Relaxed structures: Sb3Au on amorphous HfO2

The learned potential PET-MAD made the oxide and the electrode by melting and quenching. DFT then relaxed the atoms toward forces of 0.1 eV/Å.

A periodic stack of oxide and electrode (Au12Hf42O84Sb35), relaxed in r2SCAN:
173
Lattice="10.5 0 0 0 10.5 0 0 0 27.79" pbc="T T T"
O 8.979 2.872 0.181
Hf 4.066 5.507 0.17
Hf 5.552 10.461 0.341
O 7.083 9.035 0.853
O 1.325 2.013 0.997
Hf 7.016 6.886 1.023
O 0.316 7.595 1.196
O 9.082 0.588 1.602
O 0.699 4.506 1.608
O 5.64 5.539 1.59
O 3.494 4.131 1.66
O 3.256 6.702 1.728
O 1.965 9.819 1.691
O 4.67 9.327 1.77
Hf 10.422 9.496 1.986
O 6.134 0.975 2.099
O 8.652 6.297 2.25
Hf 2.029 3.13 2.568
Hf 0.1 6.108 2.583
Hf 3.201 8.52 2.793
O 6.614 7.543 2.936
Hf 6.918 9.531 2.929
O 8.921 8.745 3.103
Hf 4.337 5.358 3.156
Hf 9.177 1.737 3.345
O 3.025 1.589 3.482
O 0.144 0.195 3.644
Hf 5.023 1.589 3.649
O 1.269 7.535 3.575
O 5.386 3.63 3.659
O 0.385 2.907 3.764
O 8.102 3.273 4.137
O 2.594 4.58 4.076
O 4.234 7.166 4.136
O 7.918 0.477 4.202
O 5.312 10.154 4.195
Hf 8.19 7.03 4.273
O 9.759 5.543 4.391
O 2.533 9.51 4.594
Hf 1.526 0.85 5.051
O 7.326 8.769 5.106
O 6.689 5.955 5.178
Hf 6.474 3.856 5.389
Hf 9.793 3.769 5.485
O 9.777 7.964 5.502
Hf 1.342 8.087 5.516
O 9.929 1.612 5.552
O 5.79 1.839 5.587
Hf 9.184 9.975 5.589
O 4.639 4.771 6.031
Hf 6.185 10.202 6.044
O 2.46 2.31 6.057
Hf 2.603 4.255 6.117
Hf 4.757 6.931 6.086
O 2.719 6.801 6.324
O 0.717 9.93 6.294
O 0.719 4.516 6.577
O 8.13 3.905 6.675
O 5.032 8.788 6.749
O 7.925 10.419 7.009
Sb 7.837 3.738 8.785
Sb 9.786 1.547 9.102
Sb 3.345 4.669 9.122
Sb 5.596 6.401 9.128
Sb 9.854 7.519 9.072
Sb 2.573 0.091 9.517
Sb 5.229 2.658 10.065
Sb 5.281 9.168 10.066
Sb 8.568 9.689 10.245
Sb 1.974 7.923 10.323
Au 9.39 5.251 10.39
Au 1.767 4.908 11.23
Sb 10.159 2.817 11.578
Sb 6.494 4.615 11.851
Sb 2.35 1.227 12.208
Au 3.837 3.487 12.387
Sb 10.34 6.089 12.8
Sb 9.786 10.275 12.903
Sb 5.067 8.861 12.965
Sb 7.408 2.143 13.066
Au 4.651 6.179 13.172
Sb 1.627 8.419 13.183
Au 4.906 1.102 13.463
Au 2.104 5.102 14.042
Sb 7.75 8.578 14.146
Sb 0.832 1.373 15.251
Au 3.137 2.861 15.323
Au 6.875 6.168 15.316
Sb 10.381 4.036 15.523
Sb 7.502 3.525 15.559
Sb 4.266 5.318 15.915
Au 2.084 7.113 16.03
Sb 7.944 0.075 16.302
Sb 5.188 1.438 16.299
Sb 3.744 9.364 16.477
Sb 10.156 8.231 16.715
Sb 6.406 8.296 17.253
Au 0.905 0.169 17.599
Au 8.375 6.386 17.8
Au 4.151 3.684 18.304
Sb 10.225 4.44 18.381
Sb 2.059 6.071 18.563
Sb 1.87 2.427 18.942
Sb 6.422 4.886 19.109
Sb 3.201 9.916 19.228
Sb 0.699 8.579 19.456
Sb 5.219 7.467 19.895
O 5.867 1.403 20.708
Hf 4.667 2.893 21.055
O 8.698 10.473 21.061
O 6.366 8.683 21.18
O 0.435 4.989 21.5
Hf 6.869 0.08 21.749
O 3.294 4.419 21.652
O 7.852 6.284 21.84
Hf 1.547 3.391 21.882
O 5.05 6.716 21.86
O 3.281 1.866 22.096
Hf 10.357 10.362 22.059
O 0.262 1.83 22.281
O 1.865 9.783 22.401
O 5.685 3.876 22.556
Hf 9.552 5.774 22.645
O 10.172 8.251 22.761
Hf 6.697 7.481 22.913
O 7.523 1.414 23.195
Hf 4.276 5.412 23.162
O 5.318 0.13 23.345
O 9.038 3.886 23.275
Hf 3.374 0.288 23.445
Hf 1.611 8.037 23.516
O 2.516 6.248 23.597
O 7.458 9.287 23.622
Hf 7.167 3.272 23.745
O 1.375 3.435 23.898
O 9.959 0.157 24.001
O 3.352 8.841 24.224
O 0.169 6.124 24.349
O 8.257 6.89 24.306
Hf 10.193 2.243 24.378
O 5.317 6.881 24.387
Hf 9.242 8.728 24.739
O 3.757 4.266 24.78
Hf 6.779 0.422 24.983
O 2.937 1.181 25.139
O 5.808 2.315 25.143
Hf 1.738 5.013 25.205
O 0.808 8.614 25.189
O 7.38 4.529 25.298
O 8.358 2.086 25.438
O 10.22 3.942 25.692
Hf 9.057 5.753 25.887
Hf 4.319 8.03 25.861
O 8.31 10 25.993
Hf 3.986 2.684 26.055
O 5.462 9.718 26.134
O 0.379 1.568 26.414
O 2.861 6.527 26.42
O 9.418 7.639 26.505
O 2.372 3.772 26.838
Hf 7.186 3.417 26.954
O 0.52 5.707 26.97
O 2.718 9.035 27
Hf 0.964 7.739 27.092
Hf 9.076 0.841 27.323
O 6.933 1.265 27.297
O 5.222 3.872 27.274
O 5.355 7.018 27.34
Hf 1.998 0.355 27.588
Hf 0.41 3.523 27.608
O 7.907 5.378 27.562
O 3.901 1.171 27.65
O 0.101 9.845 27.69

A periodic stack of oxide and electrode (Au12Hf42O84Sb35), relaxed in r2SCAN:
173
Lattice="10.5 0 0 0 10.5 0 0 0 27.7532" pbc="T T T"
O 0.677 0.859 0.009
O 6.773 8.694 0.189
O 4.627 1.171 0.287
O 9.329 7.891 0.28
Hf 7.58 0.042 0.391
O 7.213 1.965 0.787
Hf 2.494 7.398 0.822
O 1.037 5.647 0.856
O 3.808 9.026 0.981
O 3.895 3.398 1.308
O 9.24 10.319 1.584
O 2.357 0.961 1.679
O 9.525 3.221 1.76
O 4.133 6.568 1.762
O 6.861 6.682 1.773
Hf 5.492 8.289 1.77
Hf 0.279 1.344 1.94
O 6.15 4.01 1.878
O 1.348 8.198 2.144
O 6.365 10.155 2.147
Hf 4.128 1.533 2.235
Hf 9.909 8.345 2.258
Hf 0.228 4.763 2.518
O 9.399 6.339 2.628
Hf 7.64 2.923 2.658
Hf 4.324 4.795 2.686
O 1.042 2.904 3.109
O 2.28 5.235 3.282
O 8.262 8.521 3.475
O 0.565 0.153 3.589
O 8.742 1.433 3.726
O 6.14 1.714 3.702
Hf 7.512 6.542 3.702
O 3.733 0.253 3.783
O 3.798 2.946 3.857
O 5.796 8.035 3.852
O 8.134 4.453 3.966
Hf 7.409 10.353 3.959
O 5.573 5.349 4.258
O 0.338 8 4.377
Hf 2.057 3.449 4.774
O 0.322 4.896 4.754
O 3.034 8.045 4.816
Hf 2.099 9.909 4.808
Hf 1.696 6.493 5.061
Hf 10.126 1.042 5.325
Hf 4.737 1.285 5.29
O 1.73 1.623 5.445
O 8.526 6.704 5.522
O 6.109 10.248 5.486
Hf 4.853 8.534 5.577
O 8.749 10.058 5.565
O 2.963 5.046 5.833
Hf 8.851 4.57 5.883
Hf 9.788 8.303 6.039
O 9.566 2.75 6.143
Hf 5.158 4.954 6.177
O 0.669 9.902 6.221
O 3.688 10.188 6.202
O 4.697 2.927 6.377
O 7.045 4.528 6.626
O 5.158 6.954 6.637
O 0.743 7.026 6.728
Sb 2.2 7.775 8.736
Sb 10.116 5.226 8.833
Au 9.017 9.169 8.875
Sb 4.386 2.357 8.964
Sb 7.74 6.803 8.967
Sb 10.468 0.958 9.062
Sb 6.705 0.228 9.464
Sb 3.676 5.365 9.488
Au 2.491 0.922 10.153
Sb 8.971 3.063 10.321
Sb 4.198 9.249 10.361
Au 0.208 7.393 10.457
Au 5.596 6.674 10.751
Au 6.281 2.615 10.881
Sb 0.647 9.879 11.567
Sb 3.288 3.384 11.694
Au 8.158 7.065 11.754
Sb 7.467 9.743 12.124
Sb 0.311 3.309 12.5
Sb 6.575 4.79 12.676
Sb 0.086 6.217 12.915
Sb 4.676 8.679 13.119
Au 9.471 0.691 13.262
Sb 6.734 1.862 13.607
Au 4.14 4.944 13.929
Sb 3.957 1.014 14.165
Sb 2.483 7.282 14.402
Au 8.409 6.334 14.571
Au 0.23 2.383 15.081
Sb 0.717 9.888 15.272
Sb 2.653 3.344 15.445
Sb 8.476 8.908 15.617
Sb 5.939 6.018 15.705
Au 8.284 1.35 15.864
Sb 10.331 5.663 16.448
Sb 4.693 10.135 16.588
Au 3.767 7.494 16.842
Sb 10.135 2.493 17.825
Sb 6.114 4.233 18.002
Sb 6.985 0.656 18.06
Sb 0.698 9.889 18.171
Sb 2.493 3.537 18.309
Sb 1.58 6.983 18.372
Sb 8.054 8.402 18.471
Sb 3.17 0.672 18.712
Sb 8.824 4.864 18.763
Sb 5.521 7.022 18.84
O 8.774 2.613 21.078
O 6.796 10.187 21.099
O 1.792 2.326 21.186
O 5.497 2.431 21.488
O 4.612 7.904 21.562
Hf 3.577 1.688 21.653
O 0.362 0.08 21.795
O 4.927 5.122 21.821
Hf 7.305 1.438 21.877
O 2.104 5.825 21.882
O 7.561 6.305 21.922
Hf 8.458 4.552 21.975
Hf 0.081 2.051 22.18
O 10.387 4.281 22.215
Hf 5.458 9.48 22.339
O 3.717 10.411 22.308
O 9.907 7.443 22.513
Hf 3.753 6.52 22.63
Hf 0.643 5.926 23.144
Hf 0.267 9.205 23.123
O 8.857 1.133 23.25
O 7.346 3.376 23.204
Hf 5.316 3.848 23.155
O 1.884 7.901 23.426
O 6.276 0.692 23.513
O 3.739 2.516 23.454
Hf 8.057 7.267 23.597
O 6.351 8.457 23.862
O 0.943 2.196 24.013
O 8.919 5.418 23.997
O 3.756 4.88 24.135
O 9.026 9.04 24.184
O 6.242 5.317 24.524
O 4.17 7.348 24.644
O 1.341 4.928 24.717
Hf 7.616 1.136 24.96
Hf 2.556 3.234 24.978
O 0.788 9.844 25.044
Hf 7.844 4.26 25.431
Hf 2.379 8.151 25.404
O 9.044 2.628 25.487
O 0.349 7.156 25.484
O 6.485 2.66 25.743
Hf 4.667 5.616 25.84
O 7.88 7.593 25.807
Hf 5.702 8.714 25.814
Hf 0.255 1.519 25.897
O 2.46 1.422 25.986
O 3.838 9.495 26.013
Hf 9.742 8.721 26.136
O 6.563 10.469 26.242
O 9.021 0.193 26.438
O 4.04 3.775 26.42
O 0.93 3.38 26.564
Hf 0.586 5.33 26.625
O 2.681 6.448 26.654
O 9.048 5.283 26.827
O 5.464 7.075 26.98
O 6.531 4.846 27.054
O 1.622 8.824 27.256
Hf 2.758 0.163 27.499
Hf 7.563 6.654 27.607
Hf 5.544 3.063 27.688

A periodic stack of oxide and electrode (Au12Hf42O84Sb35), relaxed in r2SCAN:
173
Lattice="10.5 0 0 0 10.5 0 0 0 27.4976" pbc="T T T"
O 6.336 0.447 0.129
O 1.06 0.293 0.244
Hf 2.716 9.625 0.19
Hf 0.946 3.832 0.343
O 7.78 2.554 0.762
Hf 5.958 9.116 0.975
O 9.676 5.529 1.148
O 1.812 5.562 1.273
O 10.233 2.651 1.395
O 7.087 5.01 1.372
O 4.852 2.383 1.508
Hf 10.111 0.405 1.622
O 2.537 3.174 1.58
O 4.396 5.709 1.558
O 7.373 7.54 1.663
O 9.859 8.813 1.687
O 3.978 10.253 1.719
Hf 6.579 1.428 1.904
O 2.065 8.58 1.881
Hf 0.507 7.158 1.975
Hf 8.665 3.882 2.132
O 7.387 10.06 2.201
O 5.097 8.08 2.556
O 1.354 0.655 2.688
Hf 6.125 6.204 2.727
Hf 3.399 1.603 2.892
Hf 3.095 4.919 2.955
O 8.151 2.049 3.23
Hf 3.387 8.672 3.423
Hf 8.341 8.704 3.351
O 2.189 6.795 3.47
O 5.393 1.015 3.578
O 9.866 4.379 3.724
O 9.867 7.158 3.734
O 7.172 4.576 3.85
O 9.699 10.318 3.776
O 4.034 3.327 3.887
O 4.64 5.947 4.151
O 7.301 7.183 4.208
O 3.257 0.007 4.298
Hf 1.097 0.235 4.64
O 1.879 2.189 4.601
O 1.965 4.726 4.784
Hf 8.682 5.755 4.91
O 7.383 9.899 4.917
Hf 8.399 1.136 5.001
O 1.549 8.753 4.961
O 4.793 8.591 5.236
Hf 5.276 0.155 5.345
Hf 0.263 3.53 5.423
Hf 1.491 6.734 5.428
O 10.268 1.477 5.671
Hf 6.628 3.798 5.734
O 6.661 1.774 5.804
O 8.679 3.592 5.84
Hf 3.289 3.177 5.867
Hf 5.04 6.672 5.945
O 10.354 5.668 6.048
O 4.096 1.472 6.303
O 7.028 5.756 6.26
O 4.809 4.416 6.362
O 3.144 6.64 6.435
O 1.58 3.352 7.036
Sb 8.666 0.613 8.554
Sb 4.489 9.102 8.633
Sb 1.247 10.087 8.57
Sb 1.044 6.955 8.838
Au 5.918 0.857 8.868
Sb 6.759 3.449 9.015
Sb 1.323 3.891 9.055
Sb 7.056 7.092 9.457
Au 9.302 3.046 9.724
Sb 4.047 4.663 9.88
Sb 3.89 1.781 10.414
Sb 9.509 5.859 10.45
Au 1.168 1.544 10.536
Sb 8.53 9.351 10.743
Au 2.557 6.603 11.102
Au 0.732 9.111 11.069
Sb 3.554 9.181 11.27
Sb 6.588 3.659 11.912
Sb 6.269 6.562 12.317
Sb 6.224 9.546 12.515
Au 5.304 1.566 12.82
Au 8.996 3.367 13.095
Sb 0.638 1.832 13.233
Sb 0.274 5.529 13.464
Sb 3.544 6.126 13.652
Sb 0.432 8.662 13.747
Au 8.178 5.939 14.15
Sb 3.287 1.874 14.595
Sb 7.317 1.658 14.714
Sb 3.197 8.894 14.696
Au 10.062 0.333 15.214
Sb 6.446 8.389 15.482
Sb 6.639 4.379 15.689
Au 9.148 7.936 15.759
Sb 3.664 4.356 16.145
Sb 0.559 4.657 16.28
Au 6.816 0.126 16.831
Sb 10.09 2.065 17.392
Sb 2.928 1.497 17.504
Sb 2.571 9.058 17.48
Sb 10.168 9.493 17.709
Sb 4.998 7.069 17.816
Au 7.494 2.569 17.911
Sb 9.783 6.418 18.08
Sb 7.162 5.182 18.474
Sb 5.398 1.287 18.952
Sb 6.582 9.079 19.008
O 0.922 6.2 21.017
O 4.109 3.914 21.07
O 3.996 7.453 21.122
O 1.173 2.548 21.345
O 0.74 9.661 21.272
O 6.53 5.76 21.512
O 9.276 4.22 21.588
O 6.502 2.3 21.802
Hf 0.736 4.393 21.875
Hf 4.375 5.663 21.979
Hf 0.506 7.817 22.009
O 9.012 7.846 21.976
Hf 0.49 0.879 22.178
O 3.551 0.458 22.335
Hf 7.487 4.074 22.282
O 6.311 9.423 22.269
Hf 4.491 2.441 22.356
Hf 4.168 8.934 22.43
O 9.062 0.914 22.478
Hf 7.224 7.468 22.552
O 2.607 5.162 22.996
Hf 7.136 0.737 23.067
O 2.244 8.41 23.191
O 5.358 4.271 23.381
O 5.155 7.118 23.391
O 7.882 5.56 23.751
O 5.353 1.302 23.921
O 0.377 4.121 23.864
O 0.205 6.891 23.93
O 1.292 0.974 24.016
O 3.261 2.715 24.098
O 7.582 2.921 24.188
O 7.278 8.14 24.451
O 4.49 9.384 24.463
Hf 3.428 0.652 24.563
Hf 2.247 4.315 24.774
O 7.688 0.252 24.972
Hf 9.649 5.423 24.959
Hf 6.43 4.383 25.098
Hf 1.527 7.994 25.059
O 10.35 9.41 25.089
Hf 5.362 7.804 25.312
O 3.267 6.794 25.357
O 2.244 9.794 25.666
Hf 8.536 9.083 25.803
Hf 0.401 0.847 25.869
O 9.638 2.339 25.951
O 8.203 4.664 26.247
O 0.808 5.109 26.178
O 9.203 7.102 26.211
Hf 7.748 1.812 26.332
O 5.823 2.945 26.329
O 5.957 6.026 26.262
O 1.779 2.598 26.438
O 3.789 0.855 26.621
O 3.435 4.531 26.557
O 6.9 8.312 26.876
O 9.078 0.16 27.168
O 1.665 7.723 27.163
Hf 4.012 2.686 27.253
O 4.353 8.244 27.287
Hf 7.774 6.311 27.44
Hf 3.256 6.387 27.393

A periodic stack of oxide and electrode (Au12Hf42O84Sb35), relaxed in r2SCAN:
173
Lattice="10.5 0 0 0 10.5 0 0 0 27.4711" pbc="T T T"
O 10.039 0.302 0.07
O 9.435 8.319 0.095
O 5.298 0.591 0.239
Hf 5.991 4.501 0.211
Hf 3.75 7.212 0.385
Hf 3.674 2.076 0.466
Hf 7.747 7.219 0.665
O 1.729 1.439 0.812
O 9.522 6.032 1.032
O 7.653 10.292 1.032
O 9.445 2.878 1.125
O 3.494 9.114 1.225
O 1.941 6.601 1.296
O 5.797 7.821 1.397
O 4.432 5.609 1.547
Hf 7.589 1.888 1.628
O 5.682 2.968 1.663
O 7.154 5.455 1.803
O 1.085 9.502 1.815
Hf 5.498 9.884 1.802
O 3.146 3.45 1.984
Hf 9.577 9.613 1.99
Hf 9.273 4.557 2.323
O 3.852 0.974 2.357
O 8.286 8.073 2.499
Hf 2.412 5.267 2.695
O 9.102 0.778 2.919
O 0.657 4.024 2.898
O 6.343 0.88 3.051
O 7.95 3.218 3.121
Hf 2.58 10.041 3.105
Hf 5.684 5.92 3.174
Hf 4.522 2.721 3.412
O 4.694 9.467 3.689
O 3.788 6.331 3.927
O 1.535 0.966 4.048
O 8.88 5.568 4.145
O 10.062 9.064 4.072
O 5.856 4.235 4.245
O 1.26 6.05 4.32
O 2.99 3.86 4.439
Hf 1.134 2.836 4.479
O 6.275 7.269 4.528
Hf 8.257 7.822 4.471
O 2.448 8.808 4.797
Hf 9.229 0.516 4.96
O 9.703 2.556 4.966
O 7.684 9.635 5.007
Hf 5.91 0.301 5.058
O 4.557 1.697 5.084
Hf 7.711 3.484 5.141
Hf 4.402 8.086 5.284
O 7.449 1.577 5.655
Hf 2.6 5.502 5.788
Hf 0.694 8.536 5.831
Hf 10.106 5.508 5.867
O 9.419 7.436 6.043
O 1.067 4.063 6.145
O 5.156 9.504 6.351
O 10.415 10.27 6.363
O 8.543 4.526 6.567
O 3.996 6.677 6.559
O 1.171 6.656 6.729
Sb 2.439 1.294 8.026
Sb 5.651 3.569 8.331
Sb 7.255 7.973 8.633
Sb 1.96 9.061 8.668
Sb 3.384 5.159 8.836
Sb 4.429 7.72 9.62
Au 4.273 1.785 9.93
Sb 9.674 9.246 9.862
Sb 6.43 10.49 9.979
Sb 0.705 2.301 10.062
Au 8.692 1.34 10.269
Au 8.477 6.381 10.436
Sb 7.427 3.895 10.498
Sb 2.198 0.287 11.439
Sb 2.818 3.996 11.354
Sb 0.635 6.137 11.685
Au 5.379 6.763 11.946
Au 10.45 8.905 12.42
Au 5.608 4.13 12.531
Sb 5.755 9.505 12.635
Sb 7.968 7.602 12.943
Sb 8.808 2.105 13.096
Au 2.026 7.604 13.686
Sb 6.009 1.836 13.869
Sb 10.169 4.612 13.956
Sb 2.362 1.503 14.113
Sb 3.859 5.54 14.113
Sb 10.254 0.139 14.454
Sb 3.492 9.49 15.013
Au 8.119 5.952 15.109
Au 1.858 3.993 15.529
Sb 6.735 8.3 15.82
Au 5.362 6.048 16.332
Au 6.151 1.949 16.502
Sb 10.434 2.83 17.119
Sb 4.063 3.618 17.065
Sb 1.717 6.601 17.07
Sb 8.034 4.445 17.394
Sb 1.799 9.634 17.375
Au 9.784 0.206 17.481
Sb 8.6 8.358 17.982
Sb 7.383 0.911 18.572
Sb 4.019 5.981 18.678
Sb 10.031 5.963 18.828
Sb 2.982 0.82 19.301
Sb 6.233 8.893 19.51
Sb 1.055 2.885 19.732
O 10.068 1.744 20.558
O 0.611 8.65 20.579
Hf 0.513 10.472 21.141
Hf 8.054 1.831 21.448
O 7.993 3.739 21.44
O 2.204 5.969 21.547
O 6.723 9.281 21.515
O 6.24 5.925 21.678
O 4.202 8.292 21.691
O 6.102 1.382 21.772
Hf 0.532 7.083 21.829
O 3.887 4.158 21.906
Hf 4.354 6.31 21.898
O 8.944 7.375 21.947
O 9.2 10.433 22.079
O 3.581 0.997 22.311
Hf 1.876 4.156 22.539
Hf 8.048 5.497 22.478
Hf 4.926 9.933 22.528
O 10.303 5.256 22.58
Hf 4.861 2.624 22.792
O 1.16 0.345 22.969
Hf 8.009 8.808 23.027
O 0.475 2.906 23.43
O 1.241 7.954 23.379
O 8.189 1.806 23.481
O 7.409 6.987 23.889
Hf 10.05 1.113 23.999
O 3.103 2.952 24.011
O 4.285 6.545 23.964
O 6.137 9.185 24.074
O 3.457 9.475 24.118
O 5.852 3.631 24.184
O 1.868 5.164 24.24
Hf 2.711 0.897 24.279
O 4.923 1.062 24.339
O 8.304 4.473 24.258
O 9.116 9.749 24.593
Hf 10.241 4.607 24.714
Hf 2.615 7.667 24.721
Hf 7.389 2.75 25.148
O 10.168 6.527 25.283
Hf 6.026 7.071 25.312
O 0.982 0.861 25.538
O 9.515 2.495 25.564
Hf 3.377 4.434 25.572
O 7.128 0.764 25.828
Hf 5.261 10.24 25.795
O 4.425 8.259 26.15
O 3.294 0.464 26.334
O 4.836 5.731 26.445
O 2.498 6.211 26.358
O 1.541 8.416 26.36
O 6.976 8.543 26.504
Hf 8.479 9.921 26.49
O 2.293 3.207 26.671
O 4.734 3.25 26.653
O 0.22 4.534 26.727
O 7.201 5.957 26.664
Hf 0.419 6.612 27.067
Hf 0.331 2.522 27.172
O 7.347 3.116 27.183
Hf 1.58 10.166 27.314

A periodic stack of oxide and electrode (Au12Hf42O84Sb35), relaxed in r2SCAN:
173
Lattice="10.5 0 0 0 10.5 0 0 0 27.9542" pbc="T T T"
Hf 6.13 4.258 0.05
Hf 1.34 1.658 0.229
O 8.008 5.474 0.598
Hf 0.031 8.853 0.561
Hf 7.939 1.463 0.719
O 9.868 2.336 0.712
O 5.926 2.362 0.98
O 1.347 10.329 1.159
O 9.13 10.194 1.28
O 0.058 4.9 1.352
O 1.576 7.885 1.537
O 6.991 7.575 1.686
O 4.073 9.734 1.746
O 6.696 10.473 1.698
O 2.51 5.574 1.817
O 5.817 4.924 1.971
O 9.663 7.638 2.009
O 1.464 2.513 2.133
O 7.992 3.168 2.218
Hf 10.013 3.361 2.635
Hf 8.162 8.989 2.643
Hf 7.569 5.763 2.654
Hf 0.87 6.288 2.69
Hf 2.352 9.335 2.756
Hf 5.793 3.104 2.939
O 4.173 1.629 2.978
Hf 5.377 0.017 3.227
O 9.436 5.256 3.547
O 1.644 0.418 3.813
Hf 2.49 2.467 3.798
O 1.266 4.249 4.022
O 6.525 1.636 4.146
O 4.182 3.75 4.144
O 1.447 7.883 4.101
O 9.512 2.199 4.2
O 7.856 7.126 4.16
O 3.99 9.305 4.223
O 6.767 9.406 4.156
O 9.362 9.686 4.196
O 6.941 4.404 4.368
Hf 0.044 0.654 5.072
Hf 7.771 2.645 5.502
Hf 8.839 5.961 5.506
O 5.099 6.432 5.484
O 1.404 2.209 5.607
Hf 4.843 4.521 5.819
O 0.36 6.057 5.806
Hf 4.591 8.253 5.805
Hf 7.98 9.37 5.806
Hf 1.056 4.157 6.082
Hf 0.984 8.019 6.078
O 8.486 0.795 6.207
O 9.229 4.023 6.154
O 9.176 7.829 6.379
O 2.971 4.443 6.493
O 0.557 9.884 6.475
O 6.188 3.231 6.612
O 2.854 8.021 6.681
O 6.186 9.055 6.665
Sb 3.744 0.865 7.831
Sb 7.114 6.182 8.395
Au 0.951 4.072 9.052
Sb 9.262 2.331 9.21
Sb 0.802 6.696 9.183
Sb 5.892 2.212 9.293
Sb 3.878 8.938 9.447
Sb 6.716 8.896 9.366
Sb 4.837 5.023 9.685
Sb 1.887 1.675 9.863
Sb 10.211 10.203 10.058
Sb 8.947 5.814 10.569
Au 4.58 0.479 11.061
Sb 1.443 6.972 12.035
Sb 9.035 2.873 12.054
Au 5.938 5.316 12.147
Sb 6.768 7.9 12.066
Au 2.958 2.327 12.359
Sb 5.734 2.623 12.417
Au 9.406 7.799 12.459
Au 9.755 0.274 12.677
Sb 1.069 4.179 12.926
Sb 4.811 9.525 13.315
Au 3.779 4.425 14.023
Sb 7.42 0.29 14.161
Sb 1.436 1.06 14.358
Au 0.567 9.005 14.4
Sb 7.427 5.453 14.512
Sb 3.751 7.01 14.697
Sb 9.979 6.733 15.397
Au 1.164 4.564 15.573
Sb 7.575 2.801 15.818
Sb 4.747 2.844 15.94
Sb 3.737 0.045 16.142
Sb 5.986 6.896 16.509
Au 2.163 8.008 16.582
Sb 6.935 9.681 16.773
Sb 9.976 0.566 17.153
Au 1.278 2.667 17.752
Sb 2.089 5.416 18.012
Sb 9.041 7.261 18.134
Au 10.026 4.783 18.435
Sb 0.761 8.976 18.646
Sb 4.287 3.512 18.668
Sb 7.429 4.16 18.679
Sb 3.013 0.917 18.764
Sb 9.511 2.211 19.446
O 7.234 5.382 20.517
O 2.668 2.313 21.384
O 0.421 6.559 21.438
Hf 7.229 7.199 21.444
O 5.326 7.574 21.543
O 8.794 8.492 21.719
Hf 2.009 0.514 21.913
O 7.576 1.86 21.892
O 9.431 4.099 21.871
O 2.316 8.95 21.894
O 0.013 10.454 21.877
Hf 7.497 3.917 22.037
O 4.091 0.186 22.058
O 5.371 3.305 22.126
Hf 0.344 8.368 22.115
O 6.551 9.934 22.152
Hf 0.566 4.924 22.506
O 2.708 5.246 22.581
Hf 5.731 1.266 22.678
Hf 4.372 8.818 22.696
Hf 8.476 10.488 22.69
Hf 3.442 3.371 22.849
O 7.379 6.099 23.026
O 1.264 3.129 23.322
O 1.835 0.514 23.912
O 7.586 3.84 24.031
O 9.357 1.413 24.054
O 4.303 1.945 24.095
O 0.459 8.421 24.14
O 6.925 0.961 24.273
O 0.655 5.838 24.295
O 3.107 8.052 24.329
O 8.49 9.363 24.324
O 4.864 6.2 24.443
Hf 2.785 5.929 24.528
O 5.277 9.263 24.484
Hf 0.514 2.018 24.766
Hf 6.755 5.575 24.904
O 3.146 4.009 24.97
Hf 1.863 9.516 25.332
Hf 7.896 2.4 25.45
O 6.874 7.619 25.502
Hf 7.029 9.801 25.543
Hf 10.102 7.178 25.662
O 9.768 3.236 25.774
O 6.008 3.681 25.866
Hf 4.721 7.771 25.897
O 8.544 5.777 26.044
Hf 4.287 2.612 26.053
O 0.968 0.725 26.334
O 5.545 1.001 26.441
O 3.111 6.501 26.498
O 3.473 9.371 26.616
O 0.865 8.473 26.669
O 8.076 0.706 26.758
O 0.469 5.956 26.994
O 5.807 6.072 27.018
O 8.977 8.257 27.13
O 1.331 3.527 27.335
O 5.943 8.911 27.305
O 7.85 3.217 27.393
Hf 9.696 4.393 27.476
O 3.286 1.497 27.573
O 4.087 4.056 27.64
Hf 7.348 7.241 27.646
Hf 2.393 5.166 27.874
Hf 4.612 10.454 27.859
